Relaxed structures from a DFT study of C on O's site in SnO2 (P42/mnm)

They can include metastable forms, forms that only their symmetry keeps from distorting, and reference structures, such as a clean host or a free molecule. Many lattices were held, and may come from another functional. Learned potentials proposed many of the starting structures, and made any amorphous part.

A supercell with the defect (1 C, 79 O and 40 Sn atoms, charge -1, net moment 1 μB), relaxed in HSE06:
120
Lattice="9.5191 -4.7596 -6.4013 -4.7596 -9.5191 6.4013 -9.5191 4.7596 -6.4013" pbc="T T T"
O 0.869 -1.006 -11.155
O 1.479 -3.327 -9.595
O -1.471 -1.46 -9.588
Sn 0 -0.003 -9.596
O -3.324 1.474 -9.591
O -3.832 -5.618 -8.021
O -0.906 -3.814 -8.011
O 3.842 -3.835 -8
Sn -2.383 -2.381 -8.001
Sn 2.383 -2.38 -8.004
O -3.844 -0.919 -7.999
O 0.917 -0.938 -7.992
O -5.685 0.927 -7.999
C -3.321 -8.086 -6.401
O -1.398 -6.158 -6.402
O 3.308 -6.213 -6.402
Sn -4.757 -4.758 -6.402
Sn 4.762 -4.757 -6.402
Sn 0.013 -4.747 -6.401
O -3.309 -3.287 -6.402
O 1.472 -3.304 -6.402
O 6.208 -3.294 -6.402
O -1.464 -1.457 -6.402
O -6.226 -1.444 -6.402
Sn -4.762 0.006 -6.401
Sn 0 -0.006 -6.401
O -8.056 1.444 -6.402
O -3.3 1.455 -6.401
O -5.761 -8.652 -4.754
O -0.856 -8.593 -4.781
O 3.837 -8.591 -4.805
Sn -7.135 -7.152 -4.796
Sn -2.38 -7.142 -4.803
Sn 2.38 -7.133 -4.8
Sn 7.14 -7.133 -4.795
O 0.945 -5.668 -4.792
O 5.681 -5.676 -4.8
O -3.832 -5.618 -4.782
O -5.696 -3.827 -4.808
O -0.906 -3.814 -4.792
O 3.842 -3.835 -4.803
Sn -7.14 -2.373 -4.803
Sn -2.384 -2.381 -4.802
Sn 2.383 -2.38 -4.799
O -8.605 -0.924 -4.801
O -3.844 -0.919 -4.804
O 0.917 -0.938 -4.81
O -5.685 0.927 -4.805
Sn -7.148 2.38 -4.797
O -1.45 -10.98 -3.198
Sn 0.019 -9.528 -3.2
Sn 4.751 -9.506 -3.202
O -3.308 -8.07 -3.151
O 1.476 -8.064 -3.196
O 6.205 -8.046 -3.206
O -6.217 -6.217 -3.197
O -1.46 -6.221 -3.204
O 3.307 -6.213 -3.199
Sn -9.5 -4.768 -3.201
Sn -0.002 -4.76 -3.205
Sn 4.758 -4.754 -3.198
Sn -4.768 -4.747 -3.2
O -8.043 -3.304 -3.205
O -3.314 -3.286 -3.196
O 1.479 -3.327 -3.208
O -10.979 -1.462 -3.197
O -6.212 -1.453 -3.203
O -1.471 -1.46 -3.215
Sn -9.521 -0.001 -3.196
Sn -4.761 0.006 -3.204
Sn 0.001 -0.004 -3.207
O -3.324 1.474 -3.212
Sn 2.384 -11.912 -1.606
O 0.935 -10.442 -1.596
O -5.691 -8.608 -1.591
O -0.908 -8.598 -1.599
O 3.823 -8.587 -1.594
Sn -7.134 -7.144 -1.597
Sn -2.382 -7.144 -1.599
Sn 2.379 -7.133 -1.599
O -8.582 -5.693 -1.593
O -3.833 -5.67 -1.598
O 0.914 -5.684 -1.601
O -10.375 -3.833 -1.621
O -5.682 -3.831 -1.597
O -0.926 -3.84 -1.602
Sn -11.899 -2.382 -1.598
Sn -7.139 -2.373 -1.601
Sn -2.379 -2.373 -1.607
Sn 2.371 -2.38 -1.605
O 0.869 -1.005 -1.648
O -8.574 -0.908 -1.61
O -3.838 -0.916 -1.602
O -1.451 -10.977 0
O 3.32 -10.999 0
Sn 0.005 -9.518 0
O -3.301 -8.067 0
O 1.454 -8.053 0
O -10.995 -6.203 0
O -6.205 -6.221 0
O -1.459 -6.219 0
Sn -9.513 -4.754 0
Sn -4.753 -4.757 0
Sn -0.004 -4.758 0
O -8.043 -3.301 0
O -3.302 -3.292 0
O -1.465 -1.466 0
Sn -0.02 -0.023 0
O 0.935 -10.442 1.596
O -5.691 -8.608 1.591
O -0.908 -8.597 1.599
Sn -7.133 -7.144 1.597
Sn -2.381 -7.144 1.599
O -8.582 -5.693 1.592
O -3.833 -5.67 1.598
O -0.926 -3.84 1.602
O -1.45 -10.98 3.197
O -3.308 -8.07 3.15
O -6.217 -6.217 3.197
O -5.761 -8.652 4.753
